Relaxed structures: amorphous Hf85Al15 oxynitride with 13% N

A learned potential made each cell by melting and quenching, and DFT then relaxed it at 0 K.

A cell of the glass, with its volume free (Al5Hf31N9O56), relaxed in r2SCAN+rVV10:
101
Lattice="10.7597 0 0 0 10.7597 0 0 0 10.7597" pbc="T T T"
N 9.357 0.533 0.187
N 3.703 5.085 0.219
O 1.282 1.854 0.296
O 8.332 8.269 0.553
O 6.14 0.095 0.732
O 0.428 4.129 0.69
N 1.789 6.656 0.694
O 3.027 10.404 0.725
Hf 1.662 8.771 0.833
O 3.605 2.131 1.141
Hf 2.38 3.749 1.138
Hf 10.681 5.974 1.223
O 5.272 7.864 1.202
Hf 10.249 2.344 1.32
O 6.096 5.362 1.602
Hf 9.472 9.78 1.738
O 0.691 10.4 1.752
Hf 5.433 1.554 1.867
O 7.313 2.267 1.872
Hf 3.733 6.572 1.933
Hf 7.193 7.284 1.885
O 10.681 7.974 1.918
O 8.828 6.025 2.136
Hf 2.168 0.862 2.308
N 2.592 8.254 2.745
O 7.628 9.11 2.742
N 1.286 2.625 2.781
O 2.92 4.81 2.831
O 9.418 0.843 2.892
O 9.447 3.44 2.868
O 4.049 0.444 3.209
O 0.436 5.661 3.291
O 5.023 2.963 3.421
Al 8.183 2.142 3.546
Hf 5.915 4.761 3.538
O 4.823 6.512 3.677
O 6.574 0.86 3.905
Hf 0.612 7.728 3.87
O 10.096 9.276 3.869
Hf 9.143 5.169 3.986
O 7.323 6.375 4.024
Al 6.898 9.885 4.124
O 1.675 0.072 4.198
Hf 1.625 4.027 4.266
Hf 3.305 9.422 4.266
O 7.547 3.774 4.39
O 5.3 9.119 4.376
Hf 10.433 0.225 4.826
Hf 4.756 1.595 4.892
O 8.877 1.572 5.204
O 10.023 6.898 5.22
Hf 5.937 7.375 5.328
O 1.928 8.396 5.335
O 3.089 2.769 5.389
O 10.524 4.262 5.399
O 7.543 8.962 5.476
O 5.508 4.974 5.634
O 2.218 5.403 5.705
O 3.661 0.161 6.013
O 0.575 1.79 5.973
O 5.862 2.143 6.436
O 4.291 7.29 6.41
N 10.435 9.678 6.616
Hf 9.621 2.757 6.689
Al 6.415 3.852 6.686
Hf 8.957 8.074 6.652
Hf 2.299 1.419 6.807
Hf 3.92 5.393 6.995
O 7.023 7.041 7.023
Hf 0.631 5.618 7.096
Hf 1.53 9.009 7.218
O 8.037 3.928 7.308
O 9.47 6.324 7.65
O 10.573 4.047 8.104
N 1.239 7.333 8.136
O 9.618 1.507 8.166
N 5.292 4.019 8.155
O 2.327 4.999 8.215
N 1.48 0.042 8.395
O 3.131 2.235 8.404
Hf 5.331 1.927 8.512
Al 6.246 7.125 8.582
O 8.846 8.881 8.566
O 7.072 1.116 8.784
O 4.622 6.377 8.815
Hf 10.096 10.554 8.882
Hf 8.911 4.836 9.026
O 6.101 8.683 9.239
O 4.437 0.261 9.325
O 7.134 5.899 9.582
Hf 2.65 6.518 9.589
Hf 2.585 0.896 9.867
Al 9.381 7.95 9.943
O 3.157 8.439 10.046
Hf 5.5 4.712 10.154
O 9.806 6.27 10.193
O 10.754 9.032 10.32
O 5.733 2.696 10.503
O 8.791 3.325 10.459
Hf 7.68 1.603 10.569
Hf 4.96 9.425 10.554

A cell of the glass, with its volume free (Al6Hf30N8O57), relaxed in r2SCAN+rVV10:
101
Lattice="10.8303 0 0 0 10.8303 0 0 0 10.8303" pbc="T T T"
Hf 7.362 9.956 0.005
O 10.159 5.333 0.176
Hf 1.517 5.631 0.211
O 3.414 4.45 0.259
O 2.955 7.229 0.416
N 10.481 1.229 0.524
Hf 10.144 3.185 0.737
Hf 4.982 7.517 0.737
Hf 9.485 7.455 0.684
Hf 3.697 10.454 0.927
O 7.9 3.32 1.008
O 7.275 8.124 1.077
O 4.724 1.456 1.169
Hf 2.886 2.69 1.244
O 1.188 3.788 1.185
N 1.884 9.478 1.424
O 0.555 6.982 1.54
O 7.369 0.1 1.819
Hf 0.4 0.01 1.902
O 8.545 6.298 2.096
O 9.8 9.168 2.174
O 5.59 6.334 2.262
O 4.452 8.965 2.275
Hf 6.213 1.634 2.439
O 2.035 1.17 2.547
Hf 1.96 7.777 2.749
O 9.735 3.233 2.764
Al 7.109 7.136 2.783
Hf 8.095 4.497 2.875
O 6.227 3.595 3.011
O 2.958 6.053 2.99
O 3.547 3.138 3.146
Hf 4.509 4.921 3.399
Hf 8.534 10.042 3.424
O 10.084 0.616 3.483
O 6.98 8.64 3.711
N 5.082 0.668 3.811
Al 9.27 2.1 4.094
O 7.675 1.198 4.163
O 7.156 5.852 4.192
O 3.148 9.959 4.242
Hf 5.077 9.304 4.255
Hf 3.025 1.164 4.372
N 0.978 8.086 4.476
O 9.934 5.871 4.645
O 8.385 3.618 4.71
O 4.096 7.855 5.248
O 4.85 4.975 5.322
N 9.199 9.576 5.321
O 1.544 0.3 5.543
Hf 6.054 1.209 5.549
O 10.191 2.164 5.6
Hf 10.11 7.628 5.614
Hf 10.304 4.314 5.789
Hf 2.27 8.971 5.834
Hf 7.044 4.68 5.913
O 4.127 1.887 5.954
N 5.979 10.148 6.196
Hf 10.52 0.272 6.272
O 1.304 4.144 6.4
O 6.401 2.867 6.749
Hf 4.239 6.354 6.808
O 8.184 7.512 6.888
Hf 7.788 9.433 6.9
O 0.42 8.908 7.02
O 8.823 4.519 7.082
O 2.433 7.262 7.182
O 6.202 5.725 7.314
O 10.604 6.333 7.302
O 3.119 10.027 7.432
O 8.944 0.043 7.677
Hf 4.542 2.719 7.845
O 5.09 7.822 7.863
Al 2.02 4.081 7.966
Al 0.913 7.477 8.008
O 0.416 0.973 8.052
N 3.736 4.75 8.109
O 2.565 2.423 8.273
Hf 4.873 9.693 8.515
O 4.691 0.874 8.661
Hf 2.251 0.477 8.816
Hf 6.957 6.888 8.762
Hf 9.684 5.224 8.94
O 6.983 9.159 8.861
O 1.008 4.768 9.224
O 7.697 4.905 9.301
Hf 9.937 0.342 9.546
O 9.516 3.115 9.556
O 5.502 3.328 9.61
O 8.881 7.033 9.602
O 0.813 10.039 9.715
Al 4.572 4.866 9.779
O 0.886 7.386 9.759
Hf 7.479 3.01 9.915
O 3.209 9.594 9.872
O 7.796 0.951 9.987
N 5.545 6.343 10.11
O 9.253 9.443 10.5
Al 1.78 8.715 10.554
O 5.333 9.542 10.733
O 2.578 1.154 10.764

A cell of the glass, with its volume free (Al6Hf30N8O57), relaxed in r2SCAN+rVV10:
101
Lattice="10.6974 0 0 0 10.6974 0 0 0 10.6974" pbc="T T T"
Hf 2.877 2.104 0.055
Hf 7.331 3.056 0.122
O 10.676 10.352 0.176
O 5.42 9.812 0.349
O 8.205 4.725 0.799
O 5.679 6.741 0.942
Hf 10.626 1.508 1.061
O 5.62 3.889 1.096
Hf 10.238 4.534 1.086
O 7.659 8.711 1.089
O 1.334 3.18 1.155
Hf 9.75 8.823 1.15
O 2.512 0.543 1.301
O 3.376 5.419 1.491
Hf 7.724 6.524 1.497
N 9.793 6.658 1.477
Hf 6.922 10.626 1.48
Hf 2.424 9.23 1.618
O 8.976 0.168 1.886
O 3.628 2.773 1.964
O 7.04 2.035 2.095
O 9.648 2.92 2.369
Al 2.357 4.2 2.385
O 3.928 8.212 2.522
O 0.892 5.208 2.596
N 0.607 8.737 2.56
Hf 4.789 6.363 2.788
O 0.527 0.906 2.997
Hf 5.641 3.313 3.005
N 6.703 5.425 3.061
Hf 2.66 1.449 3.299
Hf 10.673 6.789 3.373
O 8.434 7.807 3.36
Hf 8.826 1.576 3.6
O 2.73 10.147 3.561
O 6.94 10.486 3.58
O 2.031 3.282 3.92
O 4.224 4.675 3.855
O 4.669 1.774 4.062
O 2.27 6.997 4.297
Al 8.051 9.293 4.346
Hf 0.557 9.98 4.345
Hf 3.578 8.609 4.579
O 9.318 5.442 4.677
Hf 7.467 6.412 4.693
O 7.312 2.496 4.828
N 5.249 7.103 4.771
N 9.307 10.533 4.917
O 9.986 2.596 4.985
O 10.611 7.973 5.093
O 1.609 1.083 5.24
O 4.998 9.837 5.347
Hf 5.823 1.012 5.614
Hf 1.146 3.152 5.724
Hf 3.878 5.607 5.684
O 7.491 8.256 5.672
O 1.933 9.351 5.799
Hf 8.782 3.863 6.003
O 1.925 5.178 6.024
Hf 1.395 7.219 6.204
O 7.236 5.213 6.305
Hf 5.678 8.357 6.602
Al 2.389 0.479 6.71
O 4.066 1.005 6.673
N 3.547 7.543 6.672
Al 8.953 10.651 6.764
O 4.609 4.352 6.937
O 7.118 10.579 6.867
O 10.557 4.057 6.988
O 2.144 2.374 7.352
O 6.037 1.985 7.57
O 9.627 9.267 7.676
N 9.982 1.129 7.789
Hf 4.138 2.728 7.924
O 6.335 7.12 8.006
O 8.434 3.686 8.089
O 9.231 6.555 8.054
O 1.315 7.194 8.249
O 2.071 10.187 8.168
Hf 7.457 5.468 8.358
O 4.882 9.309 8.414
Al 8.659 8.164 8.742
Hf 3.046 8.303 8.679
Hf 6.072 0.312 8.815
Hf 10.352 2.916 8.764
Hf 0.217 10.366 8.895
O 7.394 9.352 9.143
Al 10.648 6.553 9.163
O 4.325 1.351 9.526
O 6.192 4.342 9.487
O 3.374 3.789 9.636
O 4.244 6.935 9.586
O 1.1 1.65 9.828
O 0.13 4.961 9.851
O 10.084 8.139 9.898
O 7.674 6.861 10.013
Hf 5.986 8.113 10.049
O 7.052 1.075 10.379
Hf 4.543 5.152 10.533
O 2.244 8.634 10.479
N 9.389 2.662 10.553

A cell of the glass, with its volume free (Al5Hf32N9O58), relaxed in r2SCAN+rVV10:
104
Lattice="10.8936 0 0 0 10.8936 0 0 0 10.8936" pbc="T T T"
O 9.788 0.472 0.102
Hf 0.451 4.464 0.111
O 2.311 5.382 0.106
Hf 8.817 2.373 0.164
O 3.728 8.295 0.254
O 10.757 8.646 0.354
O 6.866 1.575 0.472
Hf 8.219 5.637 0.533
O 10.32 6.169 0.54
O 6.498 6.701 0.865
Hf 0.532 10.526 0.902
O 4.258 1.225 1.123
Hf 5.479 2.98 1.232
O 9.776 3.823 1.284
N 1.219 1.632 1.388
O 2.594 10.198 1.548
Hf 6.105 10.807 1.794
Al 2.405 5.58 1.884
O 7.14 3.993 1.952
Al 2.798 1.064 2.061
O 8.671 6.972 2.109
O 1.583 7.127 2.142
N 7.797 9.842 2.058
O 1.218 4.338 2.211
N 4.087 6.274 2.248
Hf 10.572 7.692 2.324
O 9.132 1.628 2.365
Hf 3.337 8.338 2.374
Hf 7.029 7.962 2.644
O 5.231 9.134 2.584
Hf 0.076 2.703 2.702
O 4.382 3.523 2.762
N 10.865 9.759 2.829
O 6.122 1.592 3.02
Hf 7.754 2.827 3.516
Hf 9.043 10.412 3.531
O 3.044 0.985 3.796
Hf 4.94 5.339 3.94
O 9.522 3.786 3.993
O 6.622 6.584 4.137
O 10.336 6.863 4.164
N 2.504 8.797 4.165
O 0.465 1.626 4.382
O 8.088 8.712 4.386
Hf 4.518 2.303 4.555
Hf 1.542 10.493 4.577
O 8.334 1.09 4.742
N 6.332 3.585 4.895
O 3.56 4.061 4.928
O 1.335 5.376 5.036
Hf 10.219 5.184 5.185
O 4.142 6.517 5.292
O 10.509 10.405 5.41
O 5.395 0.695 5.548
Hf 2.156 7.232 5.462
Al 7.662 7.312 5.543
Hf 10.165 1.62 6.075
O 8.377 5.603 6.054
O 0.185 3.498 6.309
Hf 2.173 3.947 6.408
O 0.697 8.279 6.431
Hf 7.177 0.978 6.495
O 2.3 10.687 6.514
O 3.558 2.26 6.569
O 8.506 2.667 6.638
Al 10.016 9.17 6.626
Hf 7.098 4.105 6.676
O 6.355 7.47 6.766
O 3.224 8.146 6.95
O 8.704 8.061 6.873
O 8.867 10.843 7.068
O 2.449 5.773 7.19
Hf 4.169 0.382 7.253
O 5.357 4.766 7.41
Hf 4.581 6.745 7.419
O 6.15 10.526 7.71
O 6.204 2.344 7.756
O 0.145 1.168 7.862
Hf 1.83 9.188 8.06
O 10.499 9.143 8.443
Hf 7.362 8.176 8.504
N 2.384 3.57 8.638
O 3.733 9.735 8.616
Hf 4.451 3.392 8.741
Al 2.116 5.665 8.997
Hf 9.624 0.018 9.057
O 3.883 5.83 9.143
N 4.279 1.299 9.233
O 8.275 1.53 9.194
O 0.308 5.445 9.2
O 1.656 7.519 9.168
O 5.658 7.459 9.214
Hf 1.426 1.834 9.26
Hf 6.465 0.617 9.487
O 7.915 9.856 9.451
O 8.51 6.957 9.656
Hf 10.575 7.358 9.731
N 1.549 10.683 9.831
O 10.759 2.759 10.039
O 8.059 4.078 10.235
Hf 3.606 10.397 10.475
O 5.005 4.094 10.583
O 5.646 10.209 10.799
Hf 4.652 6.56 10.863

A cell of the glass, with its volume free (Al6Hf30N8O57), relaxed in r2SCAN+rVV10:
101
Lattice="10.9268 0 0 0 10.9268 0 0 0 10.9268" pbc="T T T"
Hf 8.417 4.055 0.19
Hf 5.218 7.241 0.316
O 1.034 9.143 0.378
Al 5.354 10.783 0.406
O 7.232 7.48 0.607
O 10.316 4.422 0.751
O 1.447 5.865 1.067
O 9.159 10.057 1.136
O 6.872 0.087 1.236
N 9.837 7.49 1.189
O 3.524 7.907 1.214
O 3.728 10.635 1.236
O 8.759 2.311 1.375
O 4.502 3.505 1.69
O 1.421 3.312 1.821
O 7.624 5.038 1.813
O 5.135 6.205 2.111
Hf 10.856 9.257 2.211
O 0.889 0.022 2.367
Hf 8.204 6.948 2.408
Hf 0.288 5.073 2.535
O 1.595 8.357 2.911
Hf 5.917 4.565 3.004
Hf 2.663 10.361 3.023
Al 9.018 2.416 3.096
Hf 2.964 3.171 3.072
O 7.226 8.483 3.142
Hf 7.707 10.375 3.052
Hf 3.348 7.204 3.151
O 2.111 5.15 3.469
O 9.729 6.064 3.646
O 5.938 0.132 3.749
N 3.217 1.279 3.674
O 10.221 3.584 3.668
O 9.152 0.833 3.761
O 7.694 3.325 3.886
O 9.72 9.334 3.902
O 5.024 3.172 4.186
N 3.964 8.91 4.186
Al 4.953 1.428 4.338
O 4.455 5.656 4.384
O 7.129 5.787 4.351
Hf 8.846 4.666 4.817
O 2.213 6.998 5.033
O 2.203 3.215 5.102
N 1.443 10.465 5.102
Hf 10.266 10.701 5.273
Hf 5.449 9.747 5.498
O 7.461 10.24 5.534
Hf 2.62 5.15 5.579
Hf 2.455 1.3 5.768
Hf 5.74 6.097 5.887
Hf 2.347 8.762 5.91
N 4.49 0.673 5.971
O 6.171 7.893 6.375
O 9.171 1.267 6.49
O 9.82 3.911 6.472
O 4.072 5.586 6.94
O 9.634 9.676 6.947
O 0.675 1.207 6.967
O 7.072 5.142 7.095
O 9.487 6.652 7.133
O 3.949 8.865 7.077
Al 10.318 2.362 7.192
O 1.509 5.291 7.213
O 1.025 8.176 7.211
Hf 7.915 10.877 7.387
O 6.833 1.789 7.576
Al 10.302 8.211 7.601
O 2.967 1.915 7.683
O 5.973 10.327 7.759
Hf 4.859 1.208 7.989
Hf 10.552 5.061 8.071
Al 8.017 6.344 8.145
Hf 5.464 8.417 8.437
O 4.991 3.249 8.544
Hf 6.993 3.549 8.569
O 0.132 3.14 8.682
Hf 3.036 6.009 8.748
O 7.495 7.892 8.778
Hf 1.479 1.232 8.999
O 2.668 10.618 9.141
N 8.664 5.013 9.223
N 4.934 6.625 9.309
O 10.122 7.989 9.373
O 8.283 10.401 9.466
O 0.811 5.596 9.573
O 8.3 2.417 9.729
O 2.364 7.656 9.661
O 10.763 0.852 10.116
O 5.062 1.196 10.171
O 3.159 4.69 10.235
O 2.42 2.341 10.394
N 5.149 9.184 10.359
O 6.378 3.938 10.549
Hf 8.563 8.6 10.534
Hf 4.485 3.134 10.573
Hf 2.934 9.376 10.669
Hf 8.962 0.829 10.847
Hf 1.279 3.984 10.833
Hf 0.57 7.258 10.799
